Relaxed structures: Fm-3m ScB12(110) on R-3 BiI3(01-12)

3 cells of ScB12(110) on 2 of BiI3(01-12), with [001] along [2-1-10]; the film is strained by +4.8% and +2.2% in the plane and −0.5% along its normal. The learned potential PET-MAD placed the film on the substrate, for up to three pairs of terminations. DFT then relaxed up to 6 Å on each side of the interface, with the rest of the substrate held and the rest of the film rigid, and the same atoms of each slab alone.

The interface (144 B, 16 Bi, 48 I and 12 Sc atoms), relaxed in r2SCAN+rVV10:
220
Lattice="7.5586 0 0 0 16.4428 0 0 0 44.8" pbc="T T F"
I 2.525 1.09 6.566
I 1.182 5.063 6.628
I 2.525 9.312 6.566
I 1.182 13.285 6.628
Bi 0.171 7.525 7.636
Bi 0.171 15.746 7.636
I 6.288 2.27 8.35
I 6.288 10.491 8.35
I 5.057 6.265 8.499
I 5.057 14.486 8.499
Bi 3.922 0.82 9.303
Bi 3.922 9.041 9.303
I 2.535 3.412 10.24
I 2.535 11.634 10.24
I 1.255 7.405 10.333
I 1.255 15.626 10.333
I 6.306 4.607 12.106
I 6.306 12.829 12.106
I 5.023 0.389 12.168
I 5.023 8.61 12.168
Bi 3.779 3.075 13.039
Bi 3.779 11.297 13.039
I 2.496 5.751 13.932
I 2.496 13.972 13.932
I 1.283 1.54 14.006
I 1.283 9.762 14.006
Bi 0 4.216 14.899
Bi 0 12.437 14.899
I 5.032 2.684 15.832
I 6.315 6.902 15.771
I 5.032 10.905 15.832
I 6.315 15.124 15.771
I 1.244 3.863 17.715
I 2.527 8.082 17.654
I 1.244 12.085 17.715
I 2.527 16.303 17.654
Bi 0 6.55 18.587
Bi 0 14.771 18.587
I 6.276 1.004 19.48
I 6.276 9.225 19.48
I 5.062 5.015 19.554
I 5.062 13.236 19.554
Bi 3.779 7.69 20.447
Bi 3.779 15.912 20.447
I 2.535 2.156 21.318
I 2.535 10.377 21.318
I 1.252 6.159 21.38
I 1.252 14.38 21.38
I 5.109 7.328 23.135
I 5.024 15.635 23.259
I 6.375 11.614 23.371
Bi 3.965 10.176 23.964
Bi 3.772 1.962 24.059
I 6.471 3.12 24.511
I 2.584 4.63 24.846
I 2.508 12.593 25.054
I 1.947 0.445 25.922
I 2.063 8.303 25.983
I 5.9 8.912 26.443
Bi 0.933 10.663 27.355
I 5.603 0.764 27.609
I 5.463 5.525 27.562
I 5.37 12.257 27.552
Bi 1.607 3.246 27.723
Sc 5.45 8.729 29.276
Sc 5.466 3.295 29.377
Sc 5.457 14.381 29.396
B 1.687 6.971 29.515
B 1.672 1.5 29.594
B 1.672 5.148 29.554
B 1.73 10.646 29.613
B 1.696 12.445 29.562
B 1.678 16.146 29.564
B 5.469 0.606 29.831
B 5.46 6.075 29.759
B 0.31 7.958 29.821
B 3.055 7.958 29.823
B 0.226 9.679 29.793
B 3.143 9.67 29.785
B 5.455 11.75 29.766
B 0.283 15.194 29.838
B 3.078 15.195 29.839
B 0.284 2.482 29.924
B 3.07 2.485 29.887
B 0.264 4.206 29.887
B 3.088 4.208 29.863
B 0.332 13.488 29.861
B 3.033 13.496 29.879
B 4.311 7.045 30.635
B 6.606 7.05 30.629
B 1.683 9.05 30.619
B 4.43 10.611 30.575
B 6.492 10.612 30.582
B 4.323 1.565 30.689
B 6.596 1.564 30.715
B 1.678 3.424 30.715
B 4.342 5.126 30.679
B 6.574 5.127 30.689
B 4.245 12.559 30.696
B 6.676 12.559 30.687
B 1.677 14.477 30.679
B 4.296 16.106 30.694
B 6.626 16.103 30.703
B 5.46 9.732 31.748
B 5.452 2.473 31.805
B 5.454 4.243 31.8
B 5.46 7.94 31.761
B 5.463 13.442 31.78
B 5.458 15.216 31.785
Sc 1.673 0.605 31.875
Sc 1.683 6.105 31.856
Sc 1.664 11.644 31.872
B 1.675 8.941 32.326
B 1.681 3.408 32.392
B 4.109 7.001 32.447
B 6.808 6.998 32.444
B 4.117 10.707 32.424
B 6.795 10.707 32.434
B 1.675 14.384 32.373
B 4.114 1.518 32.474
B 6.79 1.523 32.49
B 4.112 5.2 32.467
B 6.8 5.198 32.472
B 4.117 12.498 32.471
B 6.799 12.497 32.47
B 4.123 16.158 32.487
B 6.791 16.161 32.492
B 2.893 2.455 33.247
B 0.484 7.946 33.214
B 2.87 7.948 33.215
B 5.455 0.592 33.342
B 0.46 2.458 33.251
B 0.436 4.296 33.302
B 2.923 4.296 33.303
B 5.457 6.068 33.323
B 0.429 9.797 33.282
B 2.926 9.799 33.275
B 5.456 11.559 33.319
B 0.462 13.432 33.252
B 2.893 13.433 33.253
B 0.432 15.263 33.311
B 2.921 15.262 33.304
B 1.675 1.551 34.173
Sc 5.455 3.405 34.17
B 1.681 5.252 34.175
B 1.675 7.032 34.173
Sc 5.455 8.886 34.17
B 1.681 10.733 34.175
B 1.675 12.513 34.173
Sc 5.455 14.367 34.17
B 1.681 16.214 34.175
B 5.458 0.558 35.03
B 0.363 2.514 35.028
B 2.989 2.512 35.026
B 5.458 6.039 35.03
B 0.363 7.995 35.028
B 2.989 7.992 35.026
B 5.458 11.52 35.03
B 0.363 13.476 35.028
B 2.989 13.473 35.026
B 0.445 4.357 35.098
B 2.912 4.355 35.098
B 0.445 9.838 35.098
B 2.912 9.836 35.098
B 0.445 15.319 35.098
B 2.912 15.317 35.098
B 4.213 1.591 35.791
B 6.703 1.591 35.793
B 4.213 7.072 35.791
B 6.703 7.072 35.793
B 4.213 12.553 35.791
B 6.703 12.553 35.793
B 1.678 3.341 35.998
B 4.11 5.273 35.957
B 6.806 5.275 35.96
B 1.678 8.822 35.998
B 4.11 10.754 35.957
B 6.806 10.756 35.96
B 1.678 14.303 35.998
B 4.11 16.235 35.957
B 6.806 16.237 35.96
Sc 1.68 0.648 36.515
Sc 1.68 6.13 36.515
Sc 1.68 11.61 36.515
B 5.457 4.295 36.676
B 5.457 9.776 36.676
B 5.457 15.257 36.676
B 5.456 2.479 36.838
B 5.456 7.96 36.838
B 5.456 13.441 36.838
B 3.987 1.635 37.549
B 3.987 7.115 37.549
B 3.987 12.596 37.549
B 6.922 1.635 37.554
B 6.922 7.116 37.554
B 6.922 12.597 37.554
B 1.671 4.024 37.715
B 1.671 9.505 37.715
B 1.671 14.986 37.715
B 4.508 5.248 37.824
B 6.396 5.25 37.827
B 4.508 10.729 37.824
B 6.396 10.731 37.827
B 4.508 16.21 37.824
B 6.396 16.212 37.827
B 0.806 2.552 37.95
B 2.546 2.557 37.954
B 0.806 8.033 37.95
B 2.546 8.038 37.954
B 0.806 13.514 37.95
B 2.546 13.518 37.954
B 0.112 4.25 38.141
B 3.229 4.251 38.144
B 0.112 9.731 38.141
B 3.229 9.732 38.144
B 0.112 15.212 38.141
B 3.229 15.213 38.144
B 5.454 1.237 38.232
B 5.454 6.718 38.232
B 5.454 12.199 38.232

The strained slab of Fm-3m ScB12(110) alone (144 B and 12 Sc atoms), relaxed in r2SCAN+rVV10:
156
Lattice="7.5586 0 0 0 16.4428 0 0 0 22.4" pbc="T T F"
Sc 5.454 3.173 6.677
Sc 5.454 8.654 6.677
Sc 5.454 14.135 6.677
B 1.668 1.217 6.851
B 1.681 5.07 6.904
B 1.668 6.698 6.851
B 1.681 10.55 6.904
B 1.668 12.179 6.851
B 1.681 16.031 6.904
B 0.234 4.146 7.146
B 3.124 4.145 7.144
B 0.234 9.627 7.146
B 3.124 9.626 7.144
B 0.234 15.108 7.146
B 3.124 15.107 7.144
B 5.46 0.928 7.254
B 0.592 2.494 7.297
B 2.767 2.492 7.307
B 5.46 6.409 7.254
B 0.592 7.975 7.297
B 2.767 7.973 7.307
B 5.459 11.89 7.255
B 0.592 13.456 7.297
B 2.766 13.454 7.307
B 4.466 5.099 7.922
B 6.453 5.098 7.922
B 4.465 10.579 7.922
B 6.452 10.579 7.922
B 4.465 16.061 7.922
B 6.453 16.06 7.922
B 4.059 1.482 8.123
B 6.861 1.48 8.121
B 1.681 3.73 8.101
B 4.059 6.963 8.123
B 6.861 6.961 8.121
B 1.681 9.211 8.101
B 4.059 12.444 8.123
B 6.861 12.442 8.121
B 1.681 14.692 8.101
B 5.459 2.386 8.97
B 5.459 7.867 8.97
B 5.459 13.348 8.97
B 5.46 4.181 9.056
B 5.46 9.662 9.056
B 5.46 15.143 9.056
Sc 1.682 0.64 9.252
Sc 1.683 6.121 9.252
Sc 1.682 11.602 9.252
B 1.68 3.521 9.784
B 4.165 5.193 9.811
B 6.755 5.193 9.812
B 1.68 9.002 9.784
B 4.165 10.675 9.811
B 6.755 10.674 9.812
B 1.68 14.483 9.784
B 4.165 16.155 9.811
B 6.755 16.155 9.812
B 4.125 1.533 9.879
B 6.796 1.532 9.877
B 4.125 7.013 9.879
B 6.796 7.013 9.877
B 4.125 12.495 9.879
B 6.796 12.494 9.877
B 0.461 2.5 10.641
B 2.899 2.499 10.642
B 0.461 7.981 10.641
B 2.899 7.98 10.642
B 0.461 13.462 10.641
B 2.899 13.461 10.642
B 5.46 0.629 10.716
B 0.39 4.332 10.693
B 2.972 4.332 10.691
B 5.46 6.11 10.716
B 0.39 9.813 10.693
B 2.972 9.813 10.691
B 5.46 11.591 10.716
B 0.39 15.294 10.693
B 2.972 15.294 10.691
B 1.678 1.566 11.561
Sc 5.458 3.42 11.558
B 1.684 5.267 11.563
B 1.678 7.047 11.561
Sc 5.458 8.901 11.558
B 1.684 10.747 11.563
B 1.678 12.527 11.561
Sc 5.458 14.382 11.558
B 1.684 16.228 11.563
B 5.46 0.573 12.418
B 0.366 2.529 12.416
B 2.992 2.526 12.414
B 5.46 6.054 12.418
B 0.366 8.009 12.416
B 2.992 8.007 12.414
B 5.46 11.534 12.418
B 0.366 13.491 12.416
B 2.992 13.488 12.414
B 0.448 4.371 12.486
B 2.914 4.369 12.486
B 0.448 9.852 12.486
B 2.914 9.85 12.486
B 0.448 15.333 12.486
B 2.914 15.331 12.486
B 4.215 1.605 13.179
B 6.706 1.605 13.181
B 4.215 7.086 13.179
B 6.706 7.087 13.181
B 4.215 12.567 13.179
B 6.706 12.567 13.181
B 4.113 5.288 13.345
B 6.809 5.289 13.348
B 4.113 10.769 13.345
B 6.809 10.77 13.348
B 4.113 16.25 13.345
B 6.809 16.251 13.348
B 1.681 3.356 13.386
B 1.681 8.836 13.386
B 1.681 14.317 13.386
Sc 1.683 0.663 13.903
Sc 1.683 6.144 13.903
Sc 1.683 11.625 13.903
B 5.46 4.309 14.064
B 5.46 9.79 14.064
B 5.46 15.271 14.064
B 5.459 2.493 14.226
B 5.459 7.974 14.226
B 5.459 13.455 14.226
B 3.99 1.649 14.938
B 6.925 1.649 14.942
B 3.99 7.13 14.938
B 6.925 7.13 14.942
B 3.99 12.611 14.938
B 6.925 12.611 14.942
B 1.674 4.038 15.103
B 1.674 9.519 15.103
B 1.674 15 15.103
B 4.511 5.262 15.212
B 6.398 5.264 15.215
B 4.511 10.743 15.212
B 6.398 10.745 15.215
B 4.511 16.224 15.212
B 6.398 16.226 15.215
B 0.809 2.567 15.339
B 2.549 2.571 15.342
B 0.809 8.048 15.339
B 2.549 8.052 15.342
B 0.809 13.529 15.339
B 2.549 13.533 15.342
B 0.115 4.264 15.529
B 3.232 4.265 15.532
B 0.115 9.745 15.529
B 3.232 9.746 15.532
B 0.115 15.226 15.529
B 3.232 15.227 15.532
B 5.457 1.251 15.62
B 5.457 6.732 15.62
B 5.457 12.213 15.62

The interface (144 B, 16 Bi, 48 I and 12 Sc atoms), relaxed in r2SCAN+rVV10:
220
Lattice="7.5586 0 0 0 16.4428 0 0 0 44.8" pbc="T T F"
I 2.525 1.09 6.82
I 2.525 9.312 6.82
I 1.182 5.063 6.882
I 1.182 13.285 6.882
Bi 0.171 7.525 7.89
Bi 0.171 15.746 7.89
I 6.288 2.27 8.605
I 6.288 10.491 8.605
I 5.057 6.265 8.754
I 5.057 14.486 8.754
Bi 3.922 0.82 9.557
Bi 3.922 9.041 9.557
I 2.535 3.412 10.494
I 2.535 11.634 10.494
I 1.255 7.405 10.588
I 1.255 15.626 10.588
I 5.023 0.389 12.422
I 6.306 4.607 12.361
I 5.023 8.61 12.422
I 6.306 12.829 12.361
Bi 3.779 3.075 13.293
Bi 3.779 11.297 13.293
I 2.496 5.751 14.187
I 2.496 13.972 14.187
I 1.283 1.54 14.261
I 1.283 9.762 14.261
Bi 0 4.216 15.154
Bi 0 12.437 15.154
I 6.315 6.902 16.025
I 6.315 15.124 16.025
I 5.032 2.684 16.087
I 5.032 10.905 16.087
I 2.527 8.082 17.908
I 2.527 16.303 17.908
I 1.244 3.863 17.97
I 1.244 12.085 17.97
Bi 0 6.55 18.841
Bi 0 14.771 18.841
I 6.276 1.004 19.734
I 6.276 9.225 19.734
I 5.062 5.015 19.808
I 5.062 13.236 19.808
Bi 3.779 7.69 20.702
Bi 3.779 15.912 20.702
I 2.535 2.156 21.573
I 1.252 6.159 21.634
I 2.535 10.377 21.573
I 1.252 14.38 21.634
I 6.418 3.331 23.4
I 5.175 15.621 23.407
I 4.945 7.294 23.507
I 6.368 11.368 23.547
Bi 4.028 1.883 24.191
Bi 3.886 10.225 24.306
I 2.754 12.782 25.224
I 2.77 4.513 25.478
I 1.694 0.194 25.669
I 1.399 8.572 26.722
I 6.312 14.312 26.747
Bi 0.749 2.835 26.781
I 6.512 5.476 26.798
I 5.029 1.465 27.189
I 5.077 9.029 27.186
Bi 0.199 11.738 27.25
B 6.727 15.135 28.799
B 3.752 0.451 28.854
B 1.449 8.177 28.938
B 6.718 5.814 28.986
B 6.697 0.299 29.061
B 1.406 2.724 29.091
B 1.362 12.812 29.07
B 3.675 15.28 29.057
B 4.026 9.736 29.183
B 6.485 9.788 29.173
B 6.169 11.585 29.307
B 3.74 5.841 29.424
B 4.303 11.55 29.391
B 0.38 6.825 29.595
B 2.458 6.849 29.592
B 2.446 14.206 29.628
B 0.342 1.353 29.717
B 2.503 1.362 29.677
B 6.053 4.026 29.706
B 4.332 4.082 29.673
B 0.386 14.235 29.681
B 5.196 15.945 29.682
B 5.281 5.511 29.835
B 0.026 8.646 29.784
B 2.836 8.709 29.796
B 2.876 12.457 29.959
B 2.871 3.124 30.053
B 7.508 3.096 30.095
B 5.269 10.366 30.104
B 7.497 12.527 30.092
B 1.412 9.622 30.323
B 1.415 11.451 30.366
B 1.408 4.088 30.484
Sc 5.199 13.595 30.545
Sc 5.21 1.863 30.626
B 1.404 5.863 30.622
Sc 5.175 7.908 30.815
B 1.433 0.485 30.9
B 1.429 15.053 30.899
B 0.135 6.891 31.445
B 0.025 13.983 31.431
B 2.818 13.982 31.411
B 5.213 15.969 31.413
B 0.041 1.512 31.486
B 2.816 1.515 31.454
B 5.218 4.828 31.547
B 2.705 6.87 31.462
B 0.215 8.719 31.54
B 2.635 8.713 31.538
B 2.424 3.311 31.75
B 5.177 10.635 31.725
B 0.448 12.192 31.741
B 2.413 12.189 31.69
B 0.435 3.313 31.775
B 3.998 0.484 32.315
B 6.421 0.479 32.334
B 3.954 6.022 32.321
B 6.427 6.03 32.273
B 4.018 14.994 32.301
B 6.392 14.994 32.308
B 1.415 7.762 32.425
B 3.853 9.56 32.408
B 6.54 9.558 32.394
B 1.436 13.489 32.424
B 1.435 2.03 32.452
B 3.767 4.208 32.453
B 6.668 4.227 32.481
B 3.725 11.334 32.484
B 6.672 11.327 32.492
B 5.202 3.235 33.11
B 5.201 12.248 33.069
B 5.204 1.448 33.223
B 5.197 6.907 33.209
B 5.201 8.681 33.186
B 5.2 14.058 33.232
Sc 1.448 5.214 33.306
Sc 1.423 10.304 33.331
Sc 1.424 15.991 33.371
B 1.421 2.288 34.148
B 1.421 7.769 34.148
B 1.421 13.25 34.148
B 3.951 0.459 34.169
B 6.45 0.459 34.17
B 3.954 4.103 34.171
B 6.445 4.103 34.169
B 3.951 5.939 34.169
B 6.45 5.94 34.17
B 3.954 9.584 34.171
B 6.445 9.584 34.169
B 3.951 11.42 34.169
B 6.45 11.421 34.17
B 3.954 15.065 34.171
B 6.445 15.064 34.169
B 0.075 1.387 34.984
B 2.766 1.387 34.981
B 0.075 3.184 34.988
B 2.768 3.183 34.989
B 0.075 6.868 34.984
B 2.766 6.868 34.981
B 0.075 8.665 34.988
B 2.768 8.664 34.989
B 0.075 12.349 34.984
B 2.766 12.349 34.981
B 0.075 14.146 34.988
B 2.768 14.145 34.989
B 5.2 5.022 35.07
B 5.2 10.503 35.07
B 5.2 15.984 35.07
Sc 5.196 2.276 35.592
Sc 5.196 7.756 35.592
Sc 5.196 13.237 35.592
B 1.422 0.445 35.68
B 1.42 4.135 35.683
B 1.422 5.926 35.68
B 1.42 9.616 35.683
B 1.422 11.406 35.68
B 1.42 15.097 35.683
B 0.248 1.343 36.792
B 2.598 1.346 36.785
B 0.267 3.24 36.804
B 2.577 3.243 36.8
B 5.205 5.006 36.806
B 0.248 6.824 36.792
B 2.598 6.827 36.785
B 0.267 8.721 36.804
B 2.577 8.724 36.8
B 5.205 10.487 36.806
B 0.248 12.305 36.792
B 2.598 12.308 36.785
B 0.267 14.202 36.804
B 2.577 14.205 36.8
B 5.205 15.968 36.806
B 3.809 0.414 37.626
B 6.6 0.409 37.641
B 1.424 2.275 37.569
B 3.796 4.181 37.631
B 6.612 4.18 37.64
B 3.809 5.894 37.626
B 6.6 5.89 37.641
B 1.424 7.756 37.569
B 3.796 9.662 37.631
B 6.612 9.661 37.64
B 3.809 11.375 37.626
B 6.6 11.371 37.641
B 1.424 13.237 37.569
B 3.796 15.143 37.631
B 6.612 15.142 37.64
B 5.206 1.366 37.922
B 5.2 3.232 37.906
B 5.206 6.847 37.922
B 5.2 8.713 37.906
B 5.206 12.328 37.922
B 5.2 14.194 37.906
Sc 1.421 5.048 38.031
Sc 1.421 10.529 38.031
Sc 1.421 16.01 38.031

The strained slab of Fm-3m ScB12(110) alone (144 B and 12 Sc atoms), relaxed in r2SCAN+rVV10:
156
Lattice="7.5586 0 0 0 16.4428 0 0 0 22.4" pbc="T T F"
B 4.306 0.395 6.691
B 6.06 0.396 6.691
B 4.306 5.876 6.692
B 6.06 5.877 6.691
B 4.306 11.357 6.692
B 6.06 11.357 6.692
B 3.753 4.272 6.759
B 6.613 4.273 6.757
B 3.753 9.753 6.759
B 6.614 9.754 6.757
B 3.753 15.233 6.759
B 6.614 15.235 6.757
B 1.404 1.888 6.865
B 1.404 7.369 6.864
B 1.404 12.85 6.864
B 0.205 3.168 7.232
B 2.602 3.168 7.233
B 0.206 8.649 7.231
B 2.601 8.649 7.233
B 0.206 14.13 7.232
B 2.602 14.13 7.233
B 2.932 1.329 7.321
B 7.433 1.33 7.323
B 2.932 6.81 7.322
B 7.433 6.811 7.323
B 2.932 12.291 7.322
B 7.433 12.292 7.323
B 5.183 4.599 7.562
B 5.183 10.08 7.562
B 5.183 15.561 7.562
B 1.403 0.481 7.935
B 1.403 5.962 7.934
B 1.403 11.443 7.935
B 1.403 4.203 8.049
B 1.403 9.684 8.05
B 1.403 15.165 8.049
Sc 5.184 2.35 8.202
Sc 5.184 7.83 8.202
Sc 5.184 13.311 8.202
B 0.081 1.377 9.095
B 2.727 1.379 9.094
B 0.081 6.858 9.095
B 2.727 6.86 9.094
B 0.081 12.339 9.095
B 2.727 12.341 9.094
B 0.358 3.271 9.172
B 2.448 3.272 9.174
B 0.357 8.751 9.172
B 2.449 8.753 9.173
B 0.358 14.232 9.172
B 2.448 14.234 9.173
B 5.182 4.662 9.252
B 5.182 10.143 9.252
B 5.182 15.623 9.252
B 3.934 0.446 9.936
B 6.433 0.445 9.937
B 3.934 5.927 9.936
B 6.433 5.926 9.937
B 3.934 11.408 9.936
B 6.433 11.407 9.937
B 1.404 2.103 10.006
B 3.72 4.121 10.014
B 6.644 4.119 10.012
B 1.404 7.585 10.006
B 3.72 9.601 10.014
B 6.644 9.6 10.012
B 1.404 13.065 10.006
B 3.72 15.082 10.014
B 6.644 15.081 10.012
B 5.183 3.254 10.646
B 5.182 8.735 10.646
B 5.182 14.216 10.646
B 5.183 1.406 10.725
B 5.183 6.887 10.725
B 5.183 12.368 10.725
Sc 1.403 5.122 10.881
Sc 1.403 10.602 10.881
Sc 1.403 16.083 10.881
B 3.934 0.459 11.749
B 1.403 2.288 11.729
B 6.428 4.103 11.75
B 3.934 5.939 11.749
B 1.403 7.769 11.729
B 6.428 9.584 11.75
B 3.934 11.421 11.749
B 1.403 13.25 11.729
B 6.428 15.065 11.75
B 6.432 0.459 11.751
B 3.937 4.103 11.751
B 6.432 5.94 11.751
B 3.937 9.584 11.751
B 6.432 11.421 11.751
B 3.937 15.065 11.751
B 0.058 1.387 12.565
B 2.749 1.387 12.562
B 0.058 3.184 12.569
B 2.75 3.183 12.57
B 0.058 6.868 12.565
B 2.749 6.868 12.562
B 0.058 8.665 12.569
B 2.75 8.664 12.57
B 0.058 12.349 12.565
B 2.749 12.349 12.562
B 0.058 14.146 12.569
B 2.75 14.145 12.57
B 5.183 5.022 12.651
B 5.183 10.503 12.651
B 5.183 15.984 12.651
Sc 5.179 2.276 13.173
Sc 5.179 7.756 13.173
Sc 5.179 13.238 13.173
B 1.404 0.445 13.26
B 1.402 4.135 13.263
B 1.404 5.926 13.26
B 1.402 9.616 13.263
B 1.404 11.407 13.26
B 1.402 15.097 13.263
B 0.231 1.343 14.373
B 2.581 1.346 14.366
B 0.25 3.24 14.385
B 2.56 3.244 14.38
B 5.188 5.006 14.386
B 0.231 6.824 14.373
B 2.581 6.827 14.366
B 0.25 8.721 14.385
B 2.56 8.724 14.38
B 5.188 10.487 14.386
B 0.231 12.305 14.373
B 2.581 12.308 14.366
B 0.25 14.202 14.385
B 2.56 14.205 14.38
B 5.188 15.968 14.386
B 1.407 2.275 15.149
B 1.407 7.756 15.149
B 1.407 13.237 15.149
B 3.792 0.414 15.207
B 6.582 0.409 15.221
B 3.778 4.182 15.211
B 6.595 4.18 15.221
B 3.792 5.895 15.207
B 6.582 5.89 15.221
B 3.778 9.662 15.211
B 6.595 9.661 15.221
B 3.792 11.376 15.207
B 6.582 11.371 15.221
B 3.778 15.143 15.211
B 6.595 15.142 15.221
B 5.189 1.366 15.502
B 5.182 3.232 15.487
B 5.189 6.847 15.502
B 5.182 8.713 15.487
B 5.189 12.328 15.502
B 5.182 14.194 15.487
Sc 1.403 5.048 15.611
Sc 1.403 10.529 15.611
Sc 1.403 16.01 15.611

The interface (144 B, 16 Bi, 48 I and 12 Sc atoms), relaxed in r2SCAN+rVV10:
220
Lattice="7.5586 0 0 0 16.4428 0 0 0 48" pbc="T T F"
I 6.321 8.171 6.528
I 6.321 16.393 6.528
I 2.477 1.123 8.454
I 2.477 9.345 8.454
Bi 7.331 8.011 9.18
Bi 7.331 16.232 9.18
I 6.257 2.282 10.232
I 6.257 10.503 10.232
I 5.002 6.264 10.337
I 5.002 14.485 10.337
Bi 3.611 0.644 11.289
Bi 3.611 8.866 11.289
I 2.523 3.406 12.101
I 2.523 11.627 12.101
I 1.212 7.41 12.186
I 1.212 15.631 12.186
I 5.023 0.389 14.044
I 6.306 4.607 13.983
I 5.023 8.61 14.044
I 6.306 12.829 13.983
Bi 3.779 3.075 14.915
Bi 3.779 11.297 14.915
I 2.496 5.751 15.809
I 2.496 13.972 15.809
I 1.283 1.54 15.883
I 1.283 9.762 15.883
Bi 0 4.216 16.776
Bi 0 12.437 16.776
I 6.315 6.902 17.647
I 6.315 15.124 17.647
I 5.032 2.684 17.709
I 5.032 10.905 17.709
I 2.527 8.082 19.53
I 2.527 16.303 19.53
I 1.244 3.863 19.592
I 1.244 12.085 19.592
Bi 0 6.55 20.463
Bi 0 14.771 20.463
I 6.276 1.004 21.356
I 5.062 5.015 21.43
I 6.276 9.225 21.356
I 5.062 13.236 21.43
Bi 3.779 7.69 22.324
Bi 3.779 15.912 22.324
I 2.535 2.156 23.195
I 2.535 10.377 23.195
I 1.252 6.159 23.256
I 1.252 14.38 23.256
I 6.353 3.4 24.923
I 6.241 11.576 24.856
I 5.116 7.377 25.133
I 5.091 15.623 25.113
Bi 3.901 10.067 25.939
Bi 3.7 1.81 26.083
I 2.563 4.671 26.612
I 2.515 12.726 26.645
I 1.402 0.383 27.083
I 1.385 8.365 27.144
Bi 7.359 3.844 27.628
Bi 0.14 10.954 27.603
I 5.238 1.911 28.903
I 5.125 9.873 28.862
I 1.691 2.993 30.11
I 1.399 11.838 30.121
B 2.652 9.078 32.147
B 0.458 10.84 32.058
B 0.789 3.619 32.167
B 2.745 3.628 32.194
B 0.899 9.104 32.166
B 3.208 10.694 32.196
B 0.891 14.573 32.162
B 2.652 14.574 32.154
B 0.338 16.18 32.206
B 3.205 16.174 32.197
B 5.546 2.118 32.256
B 0.323 5.293 32.273
B 3.218 5.284 32.257
B 5.551 7.651 32.292
B 5.56 13.068 32.327
B 4.366 0.822 32.67
B 6.726 0.823 32.669
B 4.402 6.347 32.684
B 6.698 6.355 32.694
B 4.332 11.809 32.696
B 6.783 11.787 32.728
B 4.036 2.639 32.809
B 7.054 2.645 32.813
B 4.034 8.18 32.788
B 7.068 8.194 32.774
B 4.025 13.633 32.773
B 7.076 13.636 32.78
B 1.769 4.893 32.932
B 1.786 10.346 33.019
B 1.772 15.856 33.001
B 5.545 3.506 33.401
B 5.55 9.034 33.387
B 5.543 14.48 33.399
B 5.547 5.271 33.518
B 5.544 10.785 33.501
B 5.545 16.236 33.511
Sc 1.769 7.218 33.605
Sc 1.766 1.599 33.747
Sc 1.791 12.6 33.694
B 6.86 8.106 34.546
B 6.868 13.575 34.549
B 4.487 0.729 34.619
B 6.6 0.726 34.621
B 4.228 2.614 34.559
B 6.86 2.611 34.559
B 4.499 6.209 34.631
B 6.587 6.206 34.636
B 4.23 8.107 34.554
B 4.485 11.697 34.622
B 6.597 11.69 34.624
B 4.228 13.582 34.551
B 1.762 4.777 34.66
B 1.753 10.239 34.684
B 1.766 15.744 34.695
B 0.516 3.534 35.38
B 3.015 3.537 35.381
B 0.494 9.029 35.397
B 3.029 9.033 35.395
B 0.514 14.504 35.39
B 3.019 14.508 35.39
B 5.544 1.882 35.458
B 0.306 5.346 35.459
B 3.221 5.349 35.454
B 5.545 7.377 35.458
B 0.309 10.835 35.456
B 3.208 10.842 35.45
B 5.546 12.848 35.458
B 0.313 16.32 35.454
B 3.216 16.324 35.453
B 1.765 0.739 36.109
B 1.764 6.215 36.069
B 1.764 11.704 36.104
B 1.765 2.583 36.188
B 1.763 8.066 36.16
B 1.765 13.545 36.184
Sc 5.546 9.841 36.325
Sc 5.546 15.328 36.322
Sc 5.545 4.349 36.35
B 5.544 1.713 37.175
B 0.519 3.528 37.197
B 3.01 3.528 37.195
B 0.516 5.365 37.195
B 3.015 5.365 37.196
B 5.544 7.194 37.175
B 0.519 9.009 37.197
B 3.01 9.009 37.195
B 0.516 10.845 37.195
B 3.015 10.846 37.196
B 5.544 12.675 37.175
B 0.519 14.49 37.197
B 3.01 14.49 37.195
B 0.516 16.326 37.195
B 3.015 16.327 37.196
B 4.199 0.812 38.011
B 6.89 0.812 38.007
B 4.198 2.609 38.015
B 6.891 2.608 38.015
B 4.199 6.293 38.011
B 6.89 6.293 38.007
B 4.198 8.09 38.015
B 6.891 8.089 38.015
B 4.199 11.774 38.011
B 6.89 11.774 38.007
B 4.198 13.571 38.015
B 6.891 13.57 38.015
B 1.765 4.447 38.097
B 1.765 9.928 38.097
B 1.765 15.409 38.097
Sc 1.761 1.701 38.618
Sc 1.761 7.182 38.618
Sc 1.761 12.662 38.618
B 5.543 3.56 38.709
B 5.545 5.351 38.706
B 5.543 9.041 38.709
B 5.545 10.832 38.706
B 5.543 14.522 38.709
B 5.545 16.313 38.706
B 4.371 0.768 39.818
B 6.721 0.771 39.811
B 4.39 2.665 39.83
B 6.7 2.668 39.826
B 1.77 4.431 39.832
B 4.371 6.25 39.818
B 6.721 6.252 39.811
B 4.39 8.146 39.83
B 6.7 8.149 39.826
B 1.77 9.912 39.832
B 4.371 11.73 39.818
B 6.721 11.733 39.811
B 4.39 13.627 39.83
B 6.7 13.63 39.826
B 1.77 15.393 39.832
B 5.547 1.7 40.595
B 5.547 7.181 40.595
B 5.547 12.662 40.595
B 0.36 3.607 40.657
B 3.177 3.605 40.667
B 0.374 5.32 40.653
B 3.164 5.315 40.667
B 0.36 9.088 40.657
B 3.177 9.086 40.667
B 0.374 10.801 40.653
B 3.164 10.796 40.667
B 0.36 14.569 40.657
B 3.177 14.567 40.667
B 0.374 16.282 40.653
B 3.164 16.277 40.667
B 1.771 0.791 40.948
B 1.764 2.657 40.933
B 1.771 6.272 40.948
B 1.764 8.138 40.933
B 1.771 11.753 40.948
B 1.764 13.619 40.933
Sc 5.544 4.473 41.057
Sc 5.544 9.954 41.057
Sc 5.544 15.435 41.057
